Relaxed structures from a DFT study of cyclo[C(CH3)(NCH3)N(CH3)SiH] adsorbed on Ir(111)

They can include metastable forms and reference structures, such as a clean host or a free molecule. Learned potentials proposed many of the starting structures, and made any amorphous part.

A slab (C4H10Ir96N2Si), relaxed in rev-vdW-DF2 with the first 64 atoms held:
113
Lattice="10.9144 0 0 -5.4572 9.4522 0 0 0 30" pbc="T T F"
Ir 1.364 0.788 6
Ir 4.093 0.788 6
Ir 6.822 0.788 6
Ir 9.55 0.788 6
Ir 0 3.151 6
Ir 2.729 3.151 6
Ir 5.457 3.151 6
Ir 8.186 3.151 6
Ir -1.364 5.514 6
Ir 1.364 5.514 6
Ir 4.093 5.514 6
Ir 6.822 5.514 6
Ir -2.729 7.877 6
Ir 0 7.877 6
Ir 2.729 7.877 6
Ir 5.457 7.877 6
Ir 0 0 8.228
Ir 2.729 0 8.228
Ir 5.457 0 8.228
Ir 8.186 0 8.228
Ir -1.364 2.363 8.228
Ir 1.364 2.363 8.228
Ir 4.093 2.363 8.228
Ir 6.822 2.363 8.228
Ir -2.729 4.726 8.228
Ir 0 4.726 8.228
Ir 2.729 4.726 8.228
Ir 5.457 4.726 8.228
Ir -4.093 7.089 8.228
Ir -1.364 7.089 8.228
Ir 1.364 7.089 8.228
Ir 4.093 7.089 8.228
Ir 0 1.575 10.456
Ir 2.729 1.575 10.456
Ir 5.457 1.575 10.456
Ir 8.186 1.575 10.456
Ir -1.364 3.938 10.456
Ir 1.364 3.938 10.456
Ir 4.093 3.938 10.456
Ir 6.822 3.938 10.456
Ir -2.729 6.301 10.456
Ir 0 6.301 10.456
Ir 2.729 6.301 10.456
Ir 5.457 6.301 10.456
Ir -4.093 8.665 10.456
Ir -1.364 8.665 10.456
Ir 1.364 8.665 10.456
Ir 4.093 8.665 10.456
Ir 1.364 0.788 12.684
Ir 4.093 0.788 12.684
Ir 6.822 0.788 12.684
Ir 9.55 0.788 12.684
Ir 0 3.151 12.684
Ir 2.729 3.151 12.684
Ir 5.457 3.151 12.684
Ir 8.186 3.151 12.684
Ir -1.364 5.514 12.684
Ir 1.364 5.514 12.684
Ir 4.093 5.514 12.684
Ir 6.822 5.514 12.684
Ir -2.729 7.877 12.684
Ir 0 7.877 12.684
Ir 2.729 7.877 12.684
Ir 5.457 7.877 12.684
Ir 2.737 0.01 14.892
Ir 5.457 0.011 14.919
Ir 8.164 0.011 14.937
Ir 10.911 0 14.897
Ir 4.125 2.348 14.928
Ir 6.829 2.344 14.922
Ir 1.387 2.36 14.902
Ir 9.55 2.356 14.907
Ir 0.013 4.731 14.892
Ir 2.735 4.727 14.902
Ir 5.456 4.716 14.89
Ir 8.186 4.718 14.899
Ir -4.088 7.089 14.889
Ir -1.35 7.076 14.876
Ir 1.37 7.127 14.944
Ir 4.089 7.094 14.896
Ir 0.046 1.568 17.068
Ir 2.737 1.58 17.106
Ir 8.245 1.59 17.119
Ir 1.373 3.932 17.079
Ir -1.342 3.962 17.063
Ir 4.102 3.959 17.088
Ir 6.819 3.986 17.069
Ir -2.721 6.282 17.074
Ir 0.012 6.276 17.076
Ir 2.747 6.29 17.087
Ir 5.465 6.303 17.08
Ir -1.436 8.586 17.068
Ir 4.116 8.639 17.08
Ir -4.12 8.655 17.073
Ir 1.355 8.654 17.208
Ir 5.493 1.671 17.409
Si 4.585 0.101 19
N 8.044 1.548 19.079
C 6.681 1.341 19.319
N 0.92 9.305 19.31
H -0.969 2.033 19.748
H 8.8 3.393 19.831
C 8.901 2.294 19.974
H 1.252 7.453 20.235
H 3.891 0.227 20.321
H 2.641 8.575 20.293
H 6.379 3.184 20.373
C 1.546 8.502 20.374
C 6.14 2.12 20.517
H 5.053 2.05 20.624
H 8.688 2.046 21.026
H 1.219 8.846 21.37
H 6.601 1.78 21.46

A slab (C4H10Ir96N2Si), relaxed in rev-vdW-DF2 with the first 64 atoms held:
113
Lattice="10.9144 0 0 -5.4572 9.4522 0 0 0 30" pbc="T T F"
Ir 1.364 0.788 6
Ir 4.093 0.788 6
Ir 6.822 0.788 6
Ir 9.55 0.788 6
Ir 0 3.151 6
Ir 2.729 3.151 6
Ir 5.457 3.151 6
Ir 8.186 3.151 6
Ir -1.364 5.514 6
Ir 1.364 5.514 6
Ir 4.093 5.514 6
Ir 6.822 5.514 6
Ir -2.729 7.877 6
Ir 0 7.877 6
Ir 2.729 7.877 6
Ir 5.457 7.877 6
Ir 0 0 8.228
Ir 2.729 0 8.228
Ir 5.457 0 8.228
Ir 8.186 0 8.228
Ir -1.364 2.363 8.228
Ir 1.364 2.363 8.228
Ir 4.093 2.363 8.228
Ir 6.822 2.363 8.228
Ir -2.729 4.726 8.228
Ir 0 4.726 8.228
Ir 2.729 4.726 8.228
Ir 5.457 4.726 8.228
Ir -4.093 7.089 8.228
Ir -1.364 7.089 8.228
Ir 1.364 7.089 8.228
Ir 4.093 7.089 8.228
Ir 0 1.575 10.456
Ir 2.729 1.575 10.456
Ir 5.457 1.575 10.456
Ir 8.186 1.575 10.456
Ir -1.364 3.938 10.456
Ir 1.364 3.938 10.456
Ir 4.093 3.938 10.456
Ir 6.822 3.938 10.456
Ir -2.729 6.301 10.456
Ir 0 6.301 10.456
Ir 2.729 6.301 10.456
Ir 5.457 6.301 10.456
Ir -4.093 8.665 10.456
Ir -1.364 8.665 10.456
Ir 1.364 8.665 10.456
Ir 4.093 8.665 10.456
Ir 1.364 0.788 12.684
Ir 4.093 0.788 12.684
Ir 6.822 0.788 12.684
Ir 9.55 0.788 12.684
Ir 0 3.151 12.684
Ir 2.729 3.151 12.684
Ir 5.457 3.151 12.684
Ir 8.186 3.151 12.684
Ir -1.364 5.514 12.684
Ir 1.364 5.514 12.684
Ir 4.093 5.514 12.684
Ir 6.822 5.514 12.684
Ir -2.729 7.877 12.684
Ir 0 7.877 12.684
Ir 2.729 7.877 12.684
Ir 5.457 7.877 12.684
Ir 2.741 0 14.893
Ir 5.455 0.017 14.916
Ir 8.182 0.015 14.923
Ir 6.817 2.349 14.892
Ir -1.357 2.36 14.884
Ir 1.386 2.363 14.901
Ir 4.111 2.358 14.914
Ir 0.014 4.741 14.885
Ir 2.745 4.738 14.9
Ir 5.486 4.701 14.934
Ir 8.181 4.713 14.912
Ir -4.084 7.077 14.893
Ir -1.351 7.077 14.882
Ir 4.102 7.089 14.909
Ir -5.448 9.447 14.894
Ir 1.378 7.146 14.956
Ir -1.286 3.965 17.039
Ir 0.042 1.57 17.071
Ir 2.695 1.579 17.089
Ir 8.281 1.579 17.084
Ir 1.388 3.943 17.077
Ir 4.08 3.967 17.083
Ir -2.727 6.279 17.074
Ir 0.028 6.28 17.079
Ir 2.748 6.303 17.096
Ir 5.487 6.283 17.091
Ir -4.105 8.641 17.074
Ir -1.413 8.577 17.081
Ir 4.127 8.652 17.084
Ir 6.864 3.877 17.201
Ir 1.41 8.704 17.211
Ir 5.362 1.627 17.274
N 7.546 2.494 18.765
Si -0.698 9.418 19.01
C 6.351 1.744 19.141
N 6.526 0.239 19.331
H -1.61 3.466 19.405
C 8.415 2.99 19.852
H 5.58 3.509 20.09
H 2.948 9.34 20.238
C 5.647 2.435 20.316
H -1.388 9.43 20.343
C 1.88 9.162 20.436
H 4.622 2.08 20.472
H 8.751 2.154 20.485
H 7.89 3.741 20.459
H 1.725 8.076 20.491
H 6.204 2.303 21.26
H 7.05 0.168 21.398

A slab (C4H10Ir96N2Si), relaxed in rev-vdW-DF2 with the first 64 atoms held:
113
Lattice="10.9144 0 0 -5.4572 9.4522 0 0 0 30" pbc="T T F"
Ir 1.364 0.788 6
Ir 4.093 0.788 6
Ir 6.822 0.788 6
Ir 9.55 0.788 6
Ir 0 3.151 6
Ir 2.729 3.151 6
Ir 5.457 3.151 6
Ir 8.186 3.151 6
Ir -1.364 5.514 6
Ir 1.364 5.514 6
Ir 4.093 5.514 6
Ir 6.822 5.514 6
Ir -2.729 7.877 6
Ir 0 7.877 6
Ir 2.729 7.877 6
Ir 5.457 7.877 6
Ir 0 0 8.228
Ir 2.729 0 8.228
Ir 5.457 0 8.228
Ir 8.186 0 8.228
Ir -1.364 2.363 8.228
Ir 1.364 2.363 8.228
Ir 4.093 2.363 8.228
Ir 6.822 2.363 8.228
Ir -2.729 4.726 8.228
Ir 0 4.726 8.228
Ir 2.729 4.726 8.228
Ir 5.457 4.726 8.228
Ir -4.093 7.089 8.228
Ir -1.364 7.089 8.228
Ir 1.364 7.089 8.228
Ir 4.093 7.089 8.228
Ir 0 1.575 10.456
Ir 2.729 1.575 10.456
Ir 5.457 1.575 10.456
Ir 8.186 1.575 10.456
Ir -1.364 3.938 10.456
Ir 1.364 3.938 10.456
Ir 4.093 3.938 10.456
Ir 6.822 3.938 10.456
Ir -2.729 6.301 10.456
Ir 0 6.301 10.456
Ir 2.729 6.301 10.456
Ir 5.457 6.301 10.456
Ir -4.093 8.665 10.456
Ir -1.364 8.665 10.456
Ir 1.364 8.665 10.456
Ir 4.093 8.665 10.456
Ir 1.364 0.788 12.684
Ir 4.093 0.788 12.684
Ir 6.822 0.788 12.684
Ir 9.55 0.788 12.684
Ir 0 3.151 12.684
Ir 2.729 3.151 12.684
Ir 5.457 3.151 12.684
Ir 8.186 3.151 12.684
Ir -1.364 5.514 12.684
Ir 1.364 5.514 12.684
Ir 4.093 5.514 12.684
Ir 6.822 5.514 12.684
Ir -2.729 7.877 12.684
Ir 0 7.877 12.684
Ir 2.729 7.877 12.684
Ir 5.457 7.877 12.684
Ir 4.088 2.344 14.895
Ir 6.835 2.342 14.89
Ir 1.369 2.35 14.897
Ir 9.538 2.361 14.879
Ir -2.727 4.738 14.905
Ir -0.001 4.723 14.894
Ir 2.729 4.719 14.894
Ir 5.465 4.72 14.888
Ir -4.092 7.101 14.888
Ir -1.392 7.069 14.934
Ir 1.368 7.081 14.905
Ir 4.12 7.087 14.932
Ir -2.732 9.434 14.918
Ir 0.007 9.432 14.897
Ir -5.435 9.45 14.912
Ir 2.782 9.414 14.96
Ir 6.832 3.858 17.038
Ir 2.769 1.597 17.09
Ir 5.466 1.554 17.078
Ir 8.176 1.565 17.082
Ir -0.038 1.669 17.083
Ir 4.091 3.909 17.07
Ir -1.364 3.953 17.075
Ir 1.379 3.958 17.08
Ir 5.445 6.224 17.082
Ir -0.004 6.288 17.092
Ir 2.723 6.281 17.079
Ir 1.377 8.645 17.094
Ir -1.308 8.657 17.084
Ir -2.773 6.296 17.207
Ir 4.134 8.609 17.216
Ir -3.985 8.711 17.27
N 6.598 6.397 18.77
Si 0.365 0.626 19.003
C -4.367 7.808 19.145
N 5.157 8.417 19.332
H 6.565 4.389 19.407
C 6.584 5.397 19.855
H -2.455 7.584 20.092
H 3.908 6.972 20.245
H 0.737 1.214 20.331
C -3.415 8.07 20.319
C 4.289 7.986 20.437
H 5.682 5.516 20.475
H 7.487 5.481 20.478
H 3.426 8.665 20.485
H -3.202 9.134 20.471
H -3.809 7.66 21.264
H 4.825 8.011 21.4

A slab (C4H10Ir96N2Si), relaxed in rev-vdW-DF2 with the first 64 atoms held:
113
Lattice="10.9144 0 0 -5.4572 9.4522 0 0 0 30" pbc="T T F"
Ir 1.364 0.788 6
Ir 4.093 0.788 6
Ir 6.822 0.788 6
Ir 9.55 0.788 6
Ir 0 3.151 6
Ir 2.729 3.151 6
Ir 5.457 3.151 6
Ir 8.186 3.151 6
Ir -1.364 5.514 6
Ir 1.364 5.514 6
Ir 4.093 5.514 6
Ir 6.822 5.514 6
Ir -2.729 7.877 6
Ir 0 7.877 6
Ir 2.729 7.877 6
Ir 5.457 7.877 6
Ir 0 0 8.228
Ir 2.729 0 8.228
Ir 5.457 0 8.228
Ir 8.186 0 8.228
Ir -1.364 2.363 8.228
Ir 1.364 2.363 8.228
Ir 4.093 2.363 8.228
Ir 6.822 2.363 8.228
Ir -2.729 4.726 8.228
Ir 0 4.726 8.228
Ir 2.729 4.726 8.228
Ir 5.457 4.726 8.228
Ir -4.093 7.089 8.228
Ir -1.364 7.089 8.228
Ir 1.364 7.089 8.228
Ir 4.093 7.089 8.228
Ir 0 1.575 10.456
Ir 2.729 1.575 10.456
Ir 5.457 1.575 10.456
Ir 8.186 1.575 10.456
Ir -1.364 3.938 10.456
Ir 1.364 3.938 10.456
Ir 4.093 3.938 10.456
Ir 6.822 3.938 10.456
Ir -2.729 6.301 10.456
Ir 0 6.301 10.456
Ir 2.729 6.301 10.456
Ir 5.457 6.301 10.456
Ir -4.093 8.665 10.456
Ir -1.364 8.665 10.456
Ir 1.364 8.665 10.456
Ir 4.093 8.665 10.456
Ir 1.364 0.788 12.684
Ir 4.093 0.788 12.684
Ir 6.822 0.788 12.684
Ir 9.55 0.788 12.684
Ir 0 3.151 12.684
Ir 2.729 3.151 12.684
Ir 5.457 3.151 12.684
Ir 8.186 3.151 12.684
Ir -1.364 5.514 12.684
Ir 1.364 5.514 12.684
Ir 4.093 5.514 12.684
Ir 6.822 5.514 12.684
Ir -2.729 7.877 12.684
Ir 0 7.877 12.684
Ir 2.729 7.877 12.684
Ir 5.457 7.877 12.684
Ir -0.003 0.005 14.904
Ir 2.73 0 14.896
Ir -1.355 2.388 14.931
Ir 1.369 2.356 14.877
Ir 4.092 2.369 14.899
Ir 6.829 2.367 14.893
Ir -2.71 4.72 14.917
Ir 0.016 4.714 14.933
Ir 2.724 4.732 14.914
Ir 5.45 4.728 14.9
Ir -4.09 7.086 14.9
Ir -1.341 7.069 14.927
Ir 1.363 7.071 14.926
Ir 4.096 7.084 14.882
Ir 0.005 9.446 14.898
Ir 2.734 9.449 14.886
Ir 0.022 1.559 17.079
Ir 2.741 1.556 17.075
Ir 5.466 1.571 17.077
Ir 8.187 1.559 17.064
Ir 1.4 3.871 17.141
Ir 4.134 3.919 17.098
Ir 6.808 3.936 17.07
Ir -2.76 6.323 17.073
Ir 5.467 6.307 17.075
Ir -4.093 8.666 17.08
Ir -1.367 8.678 17.076
Ir 1.375 8.695 17.075
Ir 4.1 8.663 17.076
Ir -1.368 3.936 17.21
Ir -0.047 6.316 17.166
Ir 2.767 6.345 17.162
Si 1.854 5.224 18.959
N -1.334 4.135 19.288
N 0.137 6.005 19.344
H 8.124 2.624 19.367
H 0.868 7.967 19.531
C -0.672 5.022 19.977
C 8.817 3.129 20.05
C 0.209 7.29 20.094
H -0.791 7.746 20.146
H 2.373 4.971 20.349
H 9.5 2.37 20.465
H 8.231 3.598 20.853
H 0.627 7.16 21.103
C -0.657 4.999 21.484
H -0.784 3.982 21.866
H 0.296 5.383 21.865
H -1.465 5.623 21.9
